Relaxed structures from a DFT study of these cases:
- solid Hf(C17H33N2Si2)(Me) (C17H33N2Si2 has SMILES CC(C)(C)[N-][Si](C)(C)c1cc[c-]([Si](C)(C)[N-]C(C)(C)C)c1); molecular crystal, 4 formula units per primitive cell, hypothetical packing copied from the Zr analogue
- gaseous Hf(C17H33N2Si2)(Me) (C17H33N2Si2 has SMILES CC(C)(C)[N-][Si](C)(C)c1cc[c-]([Si](C)(C)[N-]C(C)(C)C)c1); 4 formula units per primitive cell, hypothetical packing copied from the Zr analogue

They can include metastable forms, forms that only their symmetry keeps from distorting, and reference structures, such as a clean host or a free molecule. Many lattices were held, and may come from another functional.

The crystal (HfSi2C18H36N2), relaxed in rev-vdW-DF2 with the lattice free:
{"group": "P2_1/c", "cell": {"a": 11.005, "b": 13.828, "c": 15.776, "beta": 114.47}, "sites": [["C", "4e", 0.044, 0.6682, 0.1288], ["C", "4e", 0.1015, 0.0261, 0.1376], ["C", "4e", 0.1289, 0.2446, 0.1754], ["C", "4e", 0.1464, 0.5792, 0.9678], ["C", "4e", 0.1846, 0.585, 0.2758], ["C", "4e", 0.1853, 0.6644, 0.2078], ["C", "4e", 0.2151, 0.1083, 0.9779], ["C", "4e", 0.2165, 0.7364, 0.7565], ["C", "4e", 0.2389, 0.708, 0.518], ["C", "4e", 0.3205, 0.2308, 0.5412], ["C", "4e", 0.336, 0.1589, 0.0533], ["C", "4e", 0.3373, 0.1036, 0.3114], ["C", "4e", 0.3912, 0.01, 0.3459], ["C", "4e", 0.4408, 0.6214, 0.0774], ["C", "4e", 0.4418, 0.1711, 0.3607], ["C", "4e", 0.4493, 0.0713, 0.7716], ["C", "4e", 0.462, 0.1284, 0.0417], ["C", "4e", 0.4753, 0.5207, 0.0875], ["H", "4e", 0.0165, 0.046, 0.0724], ["H", "4e", 0.0173, 0.5983, 0.0924], ["H", "4e", 0.0305, 0.1843, 0.3432], ["H", "4e", 0.0354, 0.7253, 0.0778], ["H", "4e", 0.0412, 0.5947, 0.9519], ["H", "4e", 0.0607, 0.0035, 0.1877], ["H", "4e", 0.0608, 0.2365, 0.2103], ["H", "4e", 0.0672, 0.2366, 0.6022], ["H", "4e", 0.1115, 0.6014, 0.3049], ["H", "4e", 0.121, 0.13, 0.9817], ["H", "4e", 0.1422, 0.7162, 0.7836], ["H", "4e", 0.1429, 0.6799, 0.5139], ["H", "4e", 0.1509, 0.537, 0.6229], ["H", "4e", 0.158, 0.5148, 0.2394], ["H", "4e", 0.1594, 0.5842, 0.9021], ["H", "4e", 0.1668, 0.5037, 0.9923], ["H", "4e", 0.1962, 0.1941, 0.708], ["H", "4e", 0.2067, 0.1274, 0.9077], ["H", "4e", 0.216, 0.6802, 0.7067], ["H", "4e", 0.2246, 0.029, 0.9858], ["H", "4e", 0.2306, 0.2053, 0.5487], ["H", "4e", 0.2379, 0.7014, 0.448], ["H", "4e", 0.2827, 0.5769, 0.3349], ["H", "4e", 0.3131, 0.2082, 0.4721], ["H", "4e", 0.3162, 0.7362, 0.8149], ["H", "4e", 0.3187, 0.6607, 0.5656], ["H", "4e", 0.3397, 0.5587, 0.8219], ["H", "4e", 0.3679, 0.1064, 0.7122], ["H", "4e", 0.4079, 0.195, 0.595], ["H", "4e", 0.4081, 0.0383, 0.5515], ["H", "4e", 0.4201, 0.0718, 0.8309], ["H", "4e", 0.4373, 0.2483, 0.3446], ["H", "4e", 0.4499, 0.6661, 0.4067], ["H", "4e", 0.4566, 0.1477, 0.9725], ["H", "4e", 0.4614, 0.6176, 0.7095], ["H", "4e", 0.4773, 0.0496, 0.051], ["Hf", "4e", 0.4804, 0.5817, 0.2372], ["N", "4e", 0.2882, 0.6419, 0.1727], ["N", "4e", 0.3519, 0.131, 0.1478], ["Si", "4e", 0.2235, 0.1287, 0.1866], ["Si", "4e", 0.2685, 0.6622, 0.0576]]}

A free molecule (18 C, 36 H, 1 Hf, 2 N and 2 Si atoms), relaxed in rev-vdW-DF2:
59
pbc="F F F"
H -3.017 -0.266 1.286
H -1.437 -0.376 2.129
H -2.79 -1.385 2.661
H 0.037 -2.41 1.822
H -0.531 -3.79 0.852
H -1.314 -3.422 2.412
H -3.799 -2.217 -0.179
H -3.595 -3.278 1.244
H -2.803 -3.696 -0.29
H -1.119 1.602 2.243
H -0.588 3.247 1.831
H -0.37 2.617 3.492
H 1.415 0.84 3.954
H 0.711 -0.219 2.701
H 2.427 0.237 2.609
H 3.096 2.65 2.101
H 2.031 3.212 3.405
H 1.826 3.863 1.759
H -3.149 -3.196 -2.637
H -2.22 -2.583 -4.024
H -3.112 -1.451 -2.975
H -0.611 -4.615 -1.455
H 0.922 -3.719 -1.331
H 0.235 -4.098 -2.931
H 4.459 1.19 0.871
H 3.778 -0.282 0.144
H 4.719 0.855 -0.856
H 1.928 4.1 -1.079
H 3.451 3.534 -1.81
H 3.407 4 -0.094
H -1.835 2.928 -1.04
H -2.618 1.978 0.238
H -2.892 1.562 -1.466
H -1.338 0.62 -3.615
H 0.359 2.56 -2.879
H 1.935 -1.222 -1.415
N -1.195 -1.405 -0.368
N 1.059 1.46 0.592
C -2.306 -0.953 1.771
C -0.857 -2.974 1.514
C -3.085 -2.855 0.364
C -0.336 2.353 2.422
C 1.423 0.602 2.878
C 2.064 2.955 2.334
C -1.852 -2.044 0.794
C 1.056 1.833 2.029
C -2.507 -2.372 -2.981
C -0.017 -3.801 -1.9
C 3.984 0.785 -0.036
C 2.837 3.506 -0.894
C -2.123 1.902 -0.749
C -0.39 0.467 -3.099
C 0.509 1.494 -2.711
C 1.346 -0.494 -1.976
C 0.108 -0.793 -2.629
C 1.603 0.913 -1.988
Si -0.958 -2.172 -1.932
Si 2.415 1.716 -0.498
Hf -0.374 0.508 -0.613
